Relaxed structures from a DFT study of an O vacancy near the interface of Si4O5N2 on Si(001)

They can include metastable forms and reference structures, such as a clean host or a free molecule. Learned potentials proposed many of the starting structures, and made any amorphous part.

A reaction's end (FH7N22O53Si154), relaxed in r2SCAN:
237
Lattice="11.5491 0 0 0 11.5491 0 -0.5436 -0.5228 28.8671" pbc="T T T"
O 10.905 7.312 0.167
O 0.396 11.347 0.296
O 3.307 11.323 0.327
Si 10.3 11.423 0.49
Si 2.192 3.558 0.636
Si 9.291 3.856 0.589
O 5.152 6.025 0.592
Si 4.95 11.257 0.626
Si 4.575 7.537 0.651
Si 5.199 3.288 0.821
Si 9.461 7.455 1.007
Si 2.275 7.584 1.015
Si 1.846 11.348 1.117
Si 9.563 1.79 1.81
O 5.563 8.073 1.833
Si 5.471 5.236 2.037
Si 1.791 5.519 2.014
Si 9.552 9.585 1.959
Si 5.491 1.462 2.131
Si 1.838 1.827 2.221
Si 9.365 5.526 2.241
Si 5.54 9.663 2.284
Si 1.823 9.42 2.376
Si 7.588 1.716 3.263
Si 11.359 1.853 3.407
Si 7.382 5.603 3.428
Si 11.403 5.551 3.422
Si 7.619 9.65 3.391
Si 3.647 5.551 3.502
Si 11.343 9.448 3.507
Si 3.699 1.72 3.622
Si 3.695 9.56 3.737
Si 7.503 3.641 4.737
Si 7.502 7.606 4.708
Si 7.591 -0.071 4.82
Si 11.364 7.489 4.804
Si 11.375 11.439 4.776
Si 3.708 3.676 4.914
Si 11.387 3.695 4.855
Si 3.705 7.504 4.869
Si 3.653 11.443 5.048
Si 9.419 7.516 6.129
Si 1.755 3.67 6.234
Si 5.654 3.657 6.22
Si 9.426 3.687 6.161
Si 1.744 7.521 6.181
Si 5.646 7.544 6.184
Si 1.679 11.423 6.248
Si 5.669 11.418 6.225
Si 9.492 11.428 6.186
Si 9.435 5.616 7.537
Si 1.725 9.46 7.528
Si 5.631 9.467 7.55
Si 9.466 9.46 7.499
Si 1.739 1.766 7.61
Si 5.646 1.754 7.605
Si 9.476 1.775 7.564
Si 1.759 5.616 7.575
Si 5.664 5.614 7.554
Si 3.693 1.735 8.924
Si 7.571 1.735 8.947
Si 3.712 5.617 8.915
Si 7.554 5.612 8.948
Si 11.371 5.617 8.924
Si 3.663 9.478 8.867
Si 7.563 9.462 8.895
Si 11.376 9.464 8.898
Si -0.167 1.76 8.957
Si -0.153 -0.186 10.305
Si -0.152 3.679 10.29
Si 3.704 3.661 10.26
Si 7.566 3.663 10.275
Si -0.149 7.57 10.274
Si 3.68 7.58 10.254
Si 7.562 7.566 10.28
Si 7.562 11.349 10.309
Si 3.678 11.358 10.283
Si 5.602 -0.202 11.638
Si 1.787 3.639 11.636
Si 5.634 3.646 11.605
Si 9.478 3.638 11.634
Si 5.611 7.64 11.6
Si 9.493 7.591 11.638
Si 1.779 -0.2 11.684
Si 9.487 -0.199 11.687
Si 1.771 7.538 11.661
Si 5.598 5.657 12.808
Si 9.545 5.612 12.871
Si 1.763 1.727 13.048
Si 5.607 1.711 12.983
Si 9.461 1.726 13.036
Si 1.788 5.564 12.972
Si 1.818 9.438 13.09
Si 5.643 9.5 13.109
Si 9.495 9.459 13.111
Si 7.558 5.763 14.033
Si -0.154 5.46 14.313
Si 3.766 5.599 14.26
Si -0.179 1.657 14.417
Si 3.719 1.724 14.384
Si 7.506 1.708 14.371
Si -0.103 9.371 14.466
Si 3.733 9.432 14.52
Si 7.579 9.619 14.521
Si 7.366 3.845 15.272
Si 7.57 7.537 15.581
Si 3.706 3.696 15.673
Si -0.018 7.35 15.701
Si -0.173 -0.255 15.832
Si 3.728 -0.136 15.829
Si -0.271 3.552 15.795
Si 3.812 7.413 15.799
Si 7.628 -0.01 16.062
Si 9.086 3.863 16.756
Si 5.659 4.423 16.785
Si 1.903 6.508 16.84
Si 9.509 7.092 16.802
Si 1.76 4.12 16.92
Si 5.819 6.771 16.929
H 1.747 1.65 17.026
Si 1.745 0.152 17.07
Si 5.576 -0.019 17.312
N 9.282 5.434 17.424
Si 9.679 -0.021 17.489
O 8.324 2.761 17.781
O 5.333 10.143 18.213
O 6.072 3.964 18.342
N 5.653 1.37 18.426
F 2.239 6.589 18.442
N 9.73 7.653 18.45
H 0.9 8.454 18.419
O 10.253 1.14 18.537
O 2.01 3.674 18.487
O 6.276 6.967 18.496
O 9.431 10.26 18.474
Si 6.92 2.603 18.607
Si 9.665 6.016 18.966
Si 1.815 0.051 19.438
O 3.242 8.804 19.431
Si 9.34 8.971 19.449
O 11.11 5.478 19.451
Si 4.348 9.992 19.523
N 3.543 -0.019 19.612
Si 1.629 8.563 19.691
Si 4.537 1.383 19.792
Si 7.105 7.057 19.891
Si 10.841 1.412 20.048
N 1.018 1.587 19.984
Si 1.93 3.121 20.012
N 7.751 8.667 20.029
O 7.42 2.312 20.107
N 8.451 5.916 20.14
N 1.163 10.184 20.236
N 3.484 2.593 20.573
O 1.21 7.265 20.671
O 7.487 -0.311 20.81
Si 0.422 5.794 20.794
O 10.324 9.135 20.781
O 5.322 9.682 20.785
O 10.121 2.613 20.878
O 1.361 4.418 20.915
H 6.099 6.824 20.928
O 10.516 0.124 20.966
Si 6.928 9.74 21.065
Si 7.036 1.193 21.241
N 5.356 1.212 21.349
Si -0.194 10.328 21.262
Si 8.992 5.659 21.748
N 10.73 5.893 22.029
H 2.873 0.593 22.082
Si 3.868 1.67 22.075
Si 9.243 2.702 22.268
O 8.595 4.18 22.274
O 8.004 1.656 22.449
O 8.077 6.724 22.556
O 7.231 9.283 22.605
O 0.37 10.478 22.781
Si 7.194 7.829 23.324
O 5.615 7.413 23.379
O 10.187 2.438 23.548
O 3.945 2.081 23.654
H 1.256 4.757 23.736
Si 10.954 6.188 23.718
O 10.806 7.773 24.077
Si 0.967 10.953 24.234
H 7.063 4.41 24.332
N 0.851 5.482 24.314
O 3.21 8.112 24.346
O 2.495 -0.031 24.364
O 9.638 5.566 24.458
Si 4.685 7.522 24.698
O 0.073 0.63 24.778
Si 3.571 1.066 24.914
N 7.821 7.771 24.92
Si 10.45 1.715 24.969
N 7.099 4.976 25.169
N 0.868 9.521 25.159
Si 8.375 6.11 25.319
Si 10.895 8.785 25.348
O 4.897 0.285 25.421
O 4.58 6.04 25.391
O 9.776 9.946 25.419
O 9.162 0.95 25.588
Si 2.184 8.532 25.555
N 5.365 8.631 25.825
O 10.888 2.867 25.999
Si 1.343 5.575 25.97
Si 7.046 8.847 26.039
N 7.257 10.567 26.023
O 3.021 1.976 26.133
Si 5.725 5.162 26.17
O 1.797 7.105 26.223
Si 8.882 11.04 26.234
O 2.472 4.496 26.401
Si 5.918 -0.067 26.651
O 10.859 7.95 26.728
O 2.954 9.404 26.666
N 5.095 3.687 26.794
N 8.862 6.175 26.945
Si 3.399 3.308 27.013
N 0.003 5.293 27.02
Si 4.447 9.115 27.178
O 6.48 1.31 27.296
Si -0.411 3.662 27.371
O 6.286 6.047 27.423
Si 10.449 6.542 27.429
O 7.443 8.397 27.557
O 9.225 11.033 27.825
Si 6.083 2.767 27.922
N 5.098 10.55 27.884
Si 7.618 6.81 27.951
O 0.73 2.847 28.166
O 4.367 7.898 28.222
O 9.924 3.665 28.406
O 7.454 3.444 28.454
H 1.209 7.311 28.53
N 3.193 2.993 28.727

A reaction's end (FH7N22O53Si154), relaxed in HSE06:
237
Lattice="11.5491 0 0 0 11.5491 0 -0.5436 -0.5228 28.8671" pbc="T T T"
O 10.922 7.268 0.134
O 3.304 11.322 0.343
O 0.4 11.358 0.33
Si 9.311 3.818 0.546
Si 10.308 11.41 0.526
O 5.153 6.034 0.615
Si 4.945 11.248 0.628
Si 2.199 3.571 0.676
Si 4.578 7.544 0.677
Si 5.175 3.29 0.83
Si 9.488 7.44 0.983
Si 2.281 7.591 1.046
Si 1.852 11.358 1.142
Si 9.576 1.788 1.828
O 5.559 8.081 1.86
Si 9.571 9.567 1.972
Si 5.485 1.462 2.138
Si 5.474 5.239 2.05
Si 1.812 5.531 2.056
Si 9.403 5.506 2.208
Si 1.854 1.836 2.253
Si 5.542 9.671 2.299
Si 1.828 9.432 2.402
Si 7.589 1.728 3.269
Si 11.365 1.868 3.428
Si 7.412 5.601 3.412
Si 11.411 5.563 3.44
Si 7.63 9.656 3.396
Si 3.666 5.571 3.532
Si 11.348 9.462 3.534
Si 3.712 1.732 3.651
Si 3.702 9.581 3.758
Si 7.508 3.656 4.744
Si 7.512 7.612 4.705
Si 7.594 -0.058 4.826
Si 11.365 7.504 4.826
Si 11.372 11.459 4.799
Si 3.715 3.695 4.937
Si 11.387 3.712 4.876
Si 3.711 7.528 4.891
Si 3.655 -0.089 5.076
Si 9.415 7.548 6.146
Si 5.676 -0.106 6.241
Si 9.485 -0.089 6.208
Si 5.661 3.686 6.236
Si 9.422 3.713 6.179
Si 1.745 7.548 6.198
Si 5.658 7.571 6.194
Si 1.676 -0.098 6.271
Si 1.756 3.697 6.252
Si 1.718 9.49 7.548
Si 9.453 9.495 7.522
Si 1.733 1.798 7.631
Si 5.646 1.784 7.621
Si 9.463 1.809 7.591
Si 1.756 5.646 7.59
Si 5.662 5.648 7.565
Si 9.428 5.649 7.551
Si 5.634 9.497 7.567
Si 3.691 1.775 8.94
Si 3.709 5.659 8.926
Si 11.363 5.659 8.935
Si 3.66 9.516 8.881
Si 7.553 9.513 8.93
Si 11.366 9.506 8.916
Si 7.556 1.785 8.981
Si 11.373 1.802 8.979
Si 7.546 5.664 8.962
Si -0.164 -0.142 10.329
Si 3.666 -0.15 10.298
Si -0.165 3.728 10.305
Si 3.699 3.708 10.272
Si 7.543 3.728 10.296
Si -0.163 7.612 10.288
Si 3.67 7.621 10.268
Si 7.545 7.611 10.305
Si 7.539 -0.144 10.352
Si 1.78 3.7 11.642
Si 5.615 3.727 11.637
Si 9.458 3.704 11.643
Si 5.59 7.691 11.627
Si 1.77 -0.147 11.708
Si 5.567 -0.141 11.681
Si 9.477 -0.134 11.715
Si 1.757 7.592 11.671
Si 9.48 7.639 11.653
Si 5.549 5.731 12.87
Si 9.521 5.668 12.896
Si 5.576 1.797 13.007
Si 1.78 5.624 12.98
Si 1.752 1.798 13.056
Si 9.443 1.807 13.052
Si 1.815 9.486 13.11
Si 5.607 9.544 13.139
Si 9.461 9.511 13.12
Si 7.531 5.805 14.059
Si -0.158 5.512 14.312
Si 3.705 5.72 14.336
Si 7.484 1.74 14.379
Si -0.189 1.79 14.423
Si 3.688 1.88 14.414
Si -0.131 9.454 14.456
Si 7.552 9.644 14.533
Si 3.71 9.484 14.575
Si 7.317 3.873 15.277
Si 7.523 7.57 15.611
Si -0.058 7.388 15.687
Si -0.196 -0.127 15.799
Si 3.719 -0.011 15.79
Si 3.603 3.853 15.753
Si -0.264 3.667 15.858
Si 3.698 7.473 15.941
Si 7.611 0.003 16.062
H 1.19 9.138 16.543
Si 9.041 3.86 16.747
Si 5.62 4.458 16.799
Si 9.475 7.085 16.795
H 1.693 1.89 16.945
Si 1.739 0.395 16.972
Si 5.769 6.808 16.959
Si 1.704 4.387 17.114
F 1.868 9.524 17.08
Si 1.731 6.881 17.248
Si 5.553 -0.017 17.288
N 9.24 5.432 17.407
Si 9.667 -0.045 17.485
O 8.277 2.756 17.772
O 5.336 10.115 18.146
O 6.024 3.944 18.338
N 5.627 1.338 18.432
N 9.799 7.599 18.438
O 9.491 10.187 18.421
O 6.267 6.969 18.517
O 10.201 1.09 18.566
Si 6.877 2.59 18.607
O 1.997 3.683 18.569
Si 9.662 5.97 18.95
Si 1.825 -0.065 19.268
Si 1.791 8.226 19.417
O 3.398 8.611 19.41
Si 9.395 8.914 19.422
O 11.059 5.326 19.453
Si 4.395 9.899 19.478
N 3.533 -0.145 19.583
Si 4.516 1.276 19.79
N 1.156 9.901 19.844
N 1.031 1.456 19.943
Si 7.123 7.055 19.889
Si 1.908 2.995 20.037
N 7.803 8.651 20
Si 10.863 1.27 20.056
O 7.379 2.298 20.108
N 8.449 5.904 20.125
O 1.302 7.03 20.504
N 3.465 2.478 20.578
O 10.388 8.978 20.748
O 5.385 9.65 20.733
O 7.529 -0.328 20.8
Si 0.406 5.641 20.774
O 10.655 -0.084 20.897
O 10.133 2.421 20.935
H 6.128 6.851 20.944
O 1.294 4.25 20.971
Si 6.981 9.717 21.038
Si -0.031 10.113 21.092
Si 7.022 1.159 21.227
N 5.345 1.11 21.336
Si 8.993 5.624 21.727
N 10.733 5.859 22.006
H 2.893 0.471 22.088
Si 3.863 1.567 22.072
O 8.62 4.129 22.207
Si 9.225 2.638 22.279
O 7.959 1.629 22.456
O 8.075 6.67 22.556
O 7.258 9.239 22.574
O 0.677 10.294 22.562
Si 7.198 7.795 23.305
O 5.617 7.396 23.37
O 3.942 2.016 23.637
O 10.12 2.439 23.597
H 1.264 4.754 23.692
Si 10.943 6.154 23.696
O 10.774 7.737 24.05
Si 1.03 10.841 24.081
H 7.06 4.367 24.343
N 0.84 5.45 24.288
O 3.223 8.065 24.338
O 2.509 -0.08 24.367
O 9.628 5.531 24.435
O 0.02 0.485 24.485
Si 4.701 7.495 24.698
Si 3.58 1.02 24.912
Si 10.508 1.615 24.925
N 7.809 7.744 24.906
N 0.877 9.456 25.079
N 7.101 4.946 25.168
Si 8.371 6.086 25.299
Si 10.905 8.733 25.328
O 4.911 0.251 25.419
O 4.601 6.018 25.393
Si 2.186 8.472 25.535
O 9.781 9.879 25.466
O 9.249 0.885 25.633
N 5.364 8.613 25.826
Si 1.335 5.521 25.942
O -0.454 2.692 25.971
Si 7.046 8.825 26.031
N 7.27 10.547 26.038
O 3.046 1.937 26.133
Si 5.735 5.137 26.177
O 1.804 7.044 26.204
Si 8.905 10.989 26.272
O 2.463 4.442 26.37
Si 5.922 -0.091 26.657
O 10.908 7.876 26.693
O 2.938 9.345 26.656
N 5.094 3.668 26.802
N 8.868 6.158 26.92
Si 3.399 3.279 27.008
N -0.014 5.213 26.975
Si 4.436 9.093 27.177
O 6.466 1.29 27.309
Si -0.397 3.569 27.324
O 6.303 6.018 27.427
Si 10.461 6.483 27.399
O 7.448 8.37 27.542
Si 6.061 2.742 27.939
Si 7.635 6.791 27.935
N 5.081 10.533 27.881
O 9.221 10.985 27.865
O 9.836 3.527 28.227
O 4.372 7.897 28.245
O 0.69 2.842 28.258
O 7.403 3.422 28.525
H 1.217 7.291 28.555
N 3.177 2.997 28.727

A reaction's end (FH7N22O53Si154), relaxed in HSE06:
237
Lattice="11.5491 0 0 0 11.5491 0 -0.5436 -0.5228 28.8671" pbc="T T T"
O 10.904 7.303 0.164
O 0.388 11.348 0.321
O 3.301 11.318 0.345
Si 10.296 11.422 0.514
Si 2.192 3.563 0.644
Si 9.291 3.845 0.596
O 5.157 6.03 0.613
Si 4.941 11.253 0.635
Si 4.575 7.537 0.676
Si 5.186 3.297 0.826
Si 9.463 7.45 1.003
Si 2.276 7.577 1.041
Si 1.841 11.347 1.132
Si 9.565 1.788 1.83
O 5.56 8.075 1.855
Si 1.794 5.513 2.037
Si 9.552 9.578 1.97
Si 5.484 1.465 2.132
Si 5.467 5.238 2.054
Si 1.841 1.829 2.229
Si 9.366 5.522 2.243
Si 5.535 9.664 2.3
Si 1.818 9.418 2.39
Si 7.584 1.713 3.269
Si 11.362 1.852 3.418
Si 11.401 5.546 3.432
Si 7.385 5.598 3.438
Si 7.619 9.646 3.399
Si 3.646 5.55 3.519
Si 11.339 9.443 3.52
Si 3.7 1.719 3.631
Si 3.69 9.558 3.748
Si 7.503 3.636 4.744
Si 7.501 7.603 4.715
Si 7.59 -0.074 4.825
Si 11.362 7.483 4.814
Si 11.374 11.437 4.782
Si 3.709 3.673 4.925
Si 11.385 3.692 4.866
Si 3.703 7.502 4.879
Si 3.65 11.442 5.055
Si 9.416 7.511 6.136
Si 1.755 3.667 6.241
Si 5.654 3.652 6.227
Si 9.423 3.681 6.168
Si 1.742 7.516 6.188
Si 5.646 7.54 6.191
Si 5.667 11.412 6.226
Si 9.491 11.425 6.189
Si 1.676 11.419 6.253
Si 9.433 5.611 7.542
Si 1.723 9.457 7.531
Si 9.464 9.456 7.501
Si 5.644 1.745 7.606
Si 1.736 1.761 7.613
Si 9.474 1.769 7.569
Si 1.758 5.612 7.58
Si 5.662 5.609 7.557
Si 5.629 9.464 7.553
Si 3.691 1.728 8.923
Si 7.566 1.723 8.946
Si 3.711 5.613 8.917
Si 11.368 5.612 8.926
Si 3.661 9.473 8.868
Si 7.561 9.459 8.895
Si 11.375 9.46 8.898
Si -0.169 1.754 8.96
Si 7.551 5.607 8.951
Si -0.153 3.673 10.288
Si 3.701 3.654 10.256
Si 7.559 3.65 10.266
Si -0.15 7.566 10.273
Si 3.677 7.576 10.254
Si 7.559 7.563 10.278
Si 7.558 11.342 10.313
Si -0.154 11.357 10.307
Si 3.675 11.352 10.283
Si 5.596 -0.212 11.64
Si 1.787 3.636 11.633
Si 5.631 3.636 11.599
Si 9.469 3.624 11.62
Si 5.607 7.636 11.598
Si 9.49 7.587 11.632
Si 1.779 -0.206 11.686
Si 9.486 -0.205 11.685
Si 1.769 7.533 11.66
Si 5.59 5.648 12.794
Si 9.533 5.598 12.845
Si 1.762 1.725 13.044
Si 5.602 1.704 12.979
Si 9.463 1.721 13.031
Si 1.788 5.56 12.968
Si 1.818 9.431 13.091
Si 5.634 9.491 13.113
Si 9.492 9.454 13.107
Si 7.552 5.758 14.01
Si -0.173 5.443 14.279
Si 3.77 5.597 14.254
Si -0.177 1.657 14.415
Si 3.714 1.725 14.382
Si 7.505 1.704 14.358
Si -0.107 9.362 14.46
Si 3.726 9.415 14.531
Si 7.575 9.614 14.515
Si 7.371 3.844 15.254
Si 7.567 7.525 15.561
Si 3.708 3.7 15.665
Si -0.035 7.319 15.656
Si -0.171 -0.257 15.825
Si 3.717 -0.138 15.824
Si -0.259 3.56 15.787
Si 3.802 7.386 15.807
Si 7.625 -0.01 16.049
Si 9.09 3.861 16.736
Si 5.666 4.423 16.764
Si 1.862 6.54 16.845
Si 9.503 7.081 16.783
Si 1.775 4.163 16.914
Si 5.823 6.769 16.92
H 1.743 1.672 17.004
Si 1.737 0.174 17.068
Si 5.569 -0.009 17.296
N 9.275 5.427 17.414
Si 9.68 -0.016 17.478
O 8.32 2.752 17.751
O 5.33 10.154 18.198
O 6.074 3.959 18.32
H 2.029 6.707 18.303
F 0.881 8.653 18.331
N 5.649 1.376 18.411
N 9.692 7.649 18.43
O 10.257 1.137 18.534
O 2.021 3.696 18.481
O 6.287 6.977 18.485
O 9.422 10.265 18.455
Si 6.922 2.601 18.582
Si 9.643 6.02 18.952
Si 1.823 0.083 19.437
O 11.084 5.479 19.447
O 3.25 8.806 19.419
Si 9.343 8.978 19.427
Si 4.358 10.009 19.507
N 3.549 -0.007 19.601
Si 1.654 8.642 19.724
Si 4.542 1.396 19.779
Si 7.111 7.076 19.881
Si 10.844 1.42 20.039
N 1.02 1.609 19.977
Si 1.935 3.138 19.998
N 7.762 8.683 20.031
O 7.425 2.307 20.08
N 8.446 5.931 20.141
N 1.202 10.22 20.29
O 1.242 7.26 20.543
N 3.482 2.599 20.564
O 10.354 9.148 20.744
O 7.486 -0.302 20.829
Si 0.415 5.804 20.765
O 5.325 9.692 20.767
O 10.127 2.609 20.884
O 1.365 4.444 20.895
H 6.099 6.853 20.916
O 10.53 0.134 20.959
Si 6.929 9.748 21.064
Si 7.036 1.208 21.226
N 5.358 1.231 21.33
Si -0.192 10.343 21.271
Si 9.001 5.684 21.743
N 10.746 5.941 22.016
H 2.883 0.587 22.068
Si 3.869 1.672 22.061
Si 9.247 2.709 22.268
O 8.633 4.199 22.267
O 7.991 1.688 22.436
O 8.073 6.735 22.552
O 7.213 9.283 22.601
O 0.346 10.475 22.797
Si 7.183 7.832 23.321
O 5.606 7.416 23.383
O 3.951 2.072 23.641
O 10.169 2.426 23.559
H 1.262 4.785 23.724
Si 10.956 6.21 23.715
O 10.808 7.788 24.089
Si 0.962 10.955 24.241
H 7.066 4.415 24.334
N 0.843 5.491 24.313
O 2.483 -0.016 24.355
O 9.633 5.589 24.437
O 3.211 8.105 24.358
Si 4.687 7.519 24.709
O 0.062 0.625 24.783
Si 3.571 1.069 24.906
N 7.809 7.777 24.916
Si 10.442 1.707 24.979
N 7.105 4.982 25.167
N 0.874 9.523 25.166
Si 8.374 6.123 25.309
O 4.885 0.274 25.423
O 4.593 6.039 25.396
Si 10.901 8.789 25.366
O 9.776 9.94 25.457
O 9.163 0.94 25.608
Si 2.186 8.524 25.564
N 5.361 8.628 25.838
O 10.889 2.855 26.007
Si 1.337 5.57 25.968
Si 7.04 8.848 26.043
N 7.251 10.567 26.038
O 3.035 1.987 26.122
Si 5.736 5.162 26.175
O 1.793 7.097 26.224
Si 8.877 11.036 26.262
O 2.468 4.494 26.393
Si 5.902 -0.073 26.657
O 10.877 7.944 26.736
O 2.953 9.386 26.679
N 5.098 3.694 26.802
N 8.87 6.187 26.931
Si 3.401 3.314 27.011
N -0.002 5.285 27.015
Si 4.444 9.106 27.195
O 6.449 1.308 27.3
Si -0.418 3.656 27.376
O 6.301 6.04 27.428
Si 10.454 6.539 27.428
O 7.444 8.393 27.554
Si 6.071 2.764 27.932
Si 7.629 6.811 27.944
N 5.088 10.545 27.893
O 9.214 11.034 27.852
O 0.718 2.856 28.187
O 4.366 7.9 28.248
O 9.908 3.657 28.398
O 7.445 3.416 28.479
H 1.216 7.283 28.55
N 3.187 3.003 28.724
